Relaxed surfaces of NdO2H (P21)

Miller indices refer to the conventional cell with roughly a = 6.2 Å, b = 3.8 Å, c = 4.4 Å, beta = 108.0°. A slab's termination, or an adsorbate's site, needn't be the most stable one. Unless it was free, the lattice is the bulk crystal's, which may come from another functional.

A (100) slab (6 H, 6 Nd and 12 O atoms), relaxed in r2SCAN+rVV10:
24
Lattice="3.8177 0 0 0 4.3898 0 0 0 32.6372" pbc="T T F"
H 2.792 1.385 6.779
O 2.792 1.371 7.738
Nd 0.882 1.366 9.237
O 0.879 3.566 10.095
O 2.793 1.344 10.664
Nd 2.783 3.554 11.524
H 0.672 1.744 12.945
O 0.902 2.681 12.993
O 2.811 0.33 13.702
H 2.578 1.267 13.728
Nd 0.871 3.838 15.177
O 0.878 1.661 16.067
O 2.786 3.799 16.57
Nd 2.78 1.622 17.46
O 0.902 0.74 18.936
H 0.669 4.194 18.909
O 2.811 2.78 19.644
H 2.581 3.716 19.692
Nd 0.874 1.907 21.113
O 0.884 4.116 21.973
O 2.788 1.894 22.542
Nd 2.791 4.094 23.4
O 0.883 4.09 24.899
H 0.883 4.076 25.858
